Relaxed structures: Fm-3m Ag(111) on I4/m CsAgO(110)

12 cells of Ag(111) on 2 of CsAgO(110), with [2-31] along [1-1-1]; the film is strained by +4.2% and −2.5% in the plane and −0.4% along its normal. The learned potential PET-MAD placed the film on the substrate, for up to three pairs of terminations. DFT then relaxed up to 6 Å on each side of the interface, with the rest of the substrate held and the rest of the film rigid, and the same atoms of each slab alone.

The interface (84 Ag, 24 Cs and 24 O atoms), relaxed in r2SCAN+rVV10:
132
Lattice="-3.0746 7.156 0 -9.2237 -7.156 0 0 0 44.8" pbc="T T F"
Cs -9.22 -4.863 6.872
Cs -6.142 -2.274 6.881
Cs -6.145 2.293 6.872
Cs -3.068 4.882 6.881
Ag -9.22 0.006 7.229
Ag -3.071 0.006 7.229
O -9.226 2.062 7.248
O -3.077 2.062 7.248
O -9.217 -2.047 7.257
O -3.068 -2.047 7.257
Ag -9.224 -2.052 9.3
Ag -3.075 -2.052 9.3
Ag -9.222 2.072 9.29
Ag -3.072 2.072 9.29
Ag -9.224 0.007 11.346
Ag -3.075 0.007 11.346
O -9.224 2.054 11.335
O -3.075 2.054 11.335
O -9.224 -2.039 11.35
O -3.075 -2.039 11.35
Cs -9.224 -4.988 11.455
Cs -6.149 -2.159 11.464
Cs -6.149 2.168 11.455
Cs -3.075 4.997 11.464
Cs -9.224 -2.168 14.293
Cs -3.075 -2.168 14.293
Cs -9.224 2.159 14.284
Cs -3.075 2.159 14.284
O -9.224 -5.117 14.398
O -6.149 -2.054 14.413
Ag -6.149 -0.007 14.402
O -6.149 2.039 14.398
O -3.075 5.102 14.413
Ag -3.075 7.149 14.402
Ag -9.224 -5.106 16.445
Ag -6.149 2.05 16.445
Ag -6.149 -2.05 16.459
Ag -3.075 5.106 16.459
Ag -9.224 -7.149 18.502
O -9.224 -5.102 18.491
O -6.149 -2.039 18.506
Ag -6.149 0.007 18.502
O -6.149 2.054 18.491
O -3.075 5.117 18.506
Cs -9.224 -2.159 18.62
Cs -3.075 -2.159 18.62
Cs -9.224 2.168 18.611
Cs -3.075 2.168 18.611
Cs -9.224 -4.997 21.441
Cs -6.149 -2.168 21.449
Cs -6.149 2.159 21.441
Cs -3.075 4.988 21.449
Ag -3.076 0.013 21.549
O -9.219 -2.057 21.607
O -3.074 -2.027 21.571
Ag -9.224 -0.019 21.553
O -9.228 2.021 21.567
O -3.08 2.05 21.597
Ag -3.064 -1.922 23.632
Ag -9.242 1.919 23.628
Ag -9.2 -1.968 23.67
Ag -3.104 1.96 23.661
Cs -9.243 -4.96 25.542
Cs -6.121 -2.262 25.539
Cs -6.184 2.254 25.52
Cs -3.07 4.95 25.533
O -9.184 -2.092 25.722
O -3.053 -2.014 25.668
O -9.254 2.011 25.668
O -3.129 2.086 25.705
Ag -9.229 -0.035 25.927
Ag -3.085 0.033 25.964
Ag -8.804 -1.727 28.402
Ag -3.928 -1.11 28.537
Ag -9.032 1.328 28.477
Ag -4.147 1.86 28.518
Ag -11.321 -0.469 28.612
Ag -6.485 0.089 28.61
Ag -1.601 0.646 28.57
Ag -8.521 -4.669 28.747
Ag -6.723 3.087 28.727
Ag -1.874 3.646 28.671
Ag -4.438 4.866 28.68
Ag -6.229 -2.887 28.757
Ag -10.481 -1.949 30.922
Ag -8.201 -0.189 30.863
Ag -3.306 0.426 30.905
Ag -5.86 1.604 30.948
Ag -3.59 3.383 30.938
Ag -7.943 -3.103 30.969
Ag -5.604 -1.325 30.964
Ag -10.719 1.015 30.959
Ag -1.022 2.196 30.962
Ag -8.452 2.765 30.958
Ag -6.141 4.636 30.966
Ag -3.812 6.404 30.952
Ag -9.357 -6.383 33.271
Ag -7.051 -4.594 33.271
Ag -9.613 -3.402 33.271
Ag -4.745 -2.805 33.271
Ag -7.307 -1.613 33.271
Ag -2.439 -1.016 33.271
Ag -9.869 -0.42 33.271
Ag -5.001 0.176 33.271
Ag -7.563 1.369 33.271
Ag -2.695 1.965 33.271
Ag -5.257 3.158 33.271
Ag -2.951 4.947 33.271
Ag -8.747 -4.843 35.59
Ag -6.441 -3.053 35.59
Ag -9.004 -1.861 35.59
Ag -4.135 -1.264 35.59
Ag -11.566 -0.668 35.59
Ag -6.698 -0.072 35.59
Ag -1.83 0.525 35.59
Ag -9.26 1.121 35.59
Ag -4.392 1.717 35.59
Ag -6.954 2.91 35.59
Ag -2.086 3.506 35.59
Ag -4.648 4.699 35.59
Ag -8.123 -3.301 37.929
Ag -10.686 -2.108 37.929
Ag -5.818 -1.512 37.929
Ag -8.38 -0.319 37.929
Ag -3.512 0.277 37.929
Ag -10.942 0.874 37.929
Ag -6.074 1.47 37.929
Ag -1.206 2.066 37.929
Ag -8.636 2.663 37.929
Ag -3.768 3.259 37.929
Ag -6.33 4.452 37.929
Ag -4.024 6.241 37.929

The slab of I4/m CsAgO(110) alone (24 Ag, 24 Cs and 24 O atoms), relaxed in r2SCAN+rVV10:
72
Lattice="-3.0746 7.156 0 -9.2237 -7.156 0 0 0 33.6" pbc="T T F"
Cs -9.22 -4.863 7.215
Cs -6.142 -2.274 7.225
Cs -6.145 2.293 7.215
Cs -3.068 4.882 7.225
O -9.217 -2.047 7.6
O -3.068 -2.047 7.6
Ag -9.22 0.006 7.572
Ag -3.071 0.006 7.572
O -9.226 2.062 7.592
O -3.077 2.062 7.592
Ag -9.224 -2.052 9.643
Ag -3.075 -2.052 9.643
Ag -9.222 2.072 9.633
Ag -3.072 2.072 9.633
O -9.224 -2.039 11.693
O -3.075 -2.039 11.693
Ag -9.224 0.007 11.69
Ag -3.075 0.007 11.69
O -9.224 2.054 11.678
O -3.075 2.054 11.678
Cs -9.224 -4.988 11.799
Cs -6.149 -2.159 11.807
Cs -6.149 2.168 11.799
Cs -3.075 4.997 11.807
Cs -9.224 -2.168 14.636
Cs -3.075 -2.168 14.636
Cs -9.224 2.159 14.628
Cs -3.075 2.159 14.628
O -9.224 -5.117 14.741
Ag -6.149 -0.007 14.745
O -6.149 2.039 14.741
Ag -3.075 7.149 14.745
O -6.149 -2.054 14.756
O -3.075 5.102 14.756
Ag -9.224 -5.106 16.788
Ag -6.149 -2.05 16.803
Ag -6.149 2.05 16.788
Ag -3.075 5.106 16.803
Ag -9.224 -7.149 18.846
O -9.224 -5.102 18.834
O -6.149 -2.039 18.849
Ag -6.149 0.007 18.846
O -6.149 2.054 18.834
O -3.075 5.117 18.849
Cs -9.224 -2.159 18.963
Cs -3.075 -2.159 18.963
Cs -9.224 2.168 18.955
Cs -3.075 2.168 18.955
Cs -9.224 -4.997 21.784
Cs -6.149 -2.168 21.792
Cs -6.149 2.159 21.784
Cs -3.075 4.988 21.792
O -9.221 -2.049 21.919
O -3.072 -2.049 21.918
Ag -9.223 -0.003 21.912
Ag -3.074 -0.003 21.911
O -9.226 2.043 21.917
O -3.077 2.043 21.916
Ag -9.224 -2.045 23.967
Ag -3.076 -2.045 23.965
Ag -9.229 2.035 23.965
Ag -3.078 2.034 23.965
O -9.227 -2.055 26.012
O -3.079 -2.056 26.011
Ag -9.23 -0.006 26.03
Ag -3.08 -0.007 26.03
O -9.232 2.042 26.012
O -3.08 2.041 26.011
Cs -9.229 -4.876 26.304
Cs -6.152 -2.294 26.311
Cs -6.154 2.277 26.293
Cs -3.078 4.862 26.305

The strained slab of Fm-3m Ag(111) alone (60 Ag atoms), relaxed in r2SCAN+rVV10:
60
Lattice="-3.0746 7.156 0 -9.2237 -7.156 0 0 0 22.4" pbc="T T F"
Ag -8.557 -4.693 6.539
Ag -6.252 -2.904 6.538
Ag -8.813 -1.708 6.54
Ag -3.946 -1.114 6.538
Ag -11.374 -0.516 6.538
Ag -6.507 0.08 6.54
Ag -1.641 0.675 6.539
Ag -9.068 1.274 6.541
Ag -4.202 1.868 6.538
Ag -6.762 3.064 6.541
Ag -1.894 3.658 6.54
Ag -4.457 4.852 6.539
Ag -7.932 -3.145 8.878
Ag -10.493 -1.952 8.879
Ag -5.626 -1.357 8.878
Ag -8.187 -0.163 8.88
Ag -3.319 0.432 8.878
Ag -10.749 1.03 8.879
Ag -5.881 1.626 8.88
Ag -1.014 2.221 8.879
Ag -8.443 2.82 8.88
Ag -3.575 3.414 8.879
Ag -6.137 4.607 8.88
Ag -3.831 6.396 8.879
Ag -9.361 -6.374 11.205
Ag -7.055 -4.585 11.205
Ag -9.618 -3.392 11.205
Ag -4.75 -2.796 11.205
Ag -7.312 -1.603 11.205
Ag -2.444 -1.007 11.205
Ag -9.874 -0.411 11.205
Ag -5.006 0.186 11.205
Ag -7.568 1.378 11.205
Ag -2.7 1.975 11.205
Ag -5.262 3.167 11.205
Ag -2.956 4.956 11.205
Ag -8.752 -4.833 13.524
Ag -6.446 -3.044 13.524
Ag -9.008 -1.852 13.524
Ag -4.14 -1.255 13.524
Ag -11.57 -0.659 13.524
Ag -6.702 -0.063 13.524
Ag -1.834 0.534 13.524
Ag -9.264 1.13 13.524
Ag -4.396 1.726 13.524
Ag -6.958 2.919 13.524
Ag -2.09 3.515 13.524
Ag -4.653 4.708 13.524
Ag -8.128 -3.291 15.862
Ag -10.69 -2.099 15.862
Ag -5.822 -1.502 15.862
Ag -8.384 -0.31 15.862
Ag -3.516 0.287 15.862
Ag -10.946 0.883 15.862
Ag -6.078 1.479 15.862
Ag -1.21 2.076 15.862
Ag -8.641 2.672 15.862
Ag -3.772 3.268 15.862
Ag -6.335 4.461 15.862
Ag -4.029 6.25 15.862
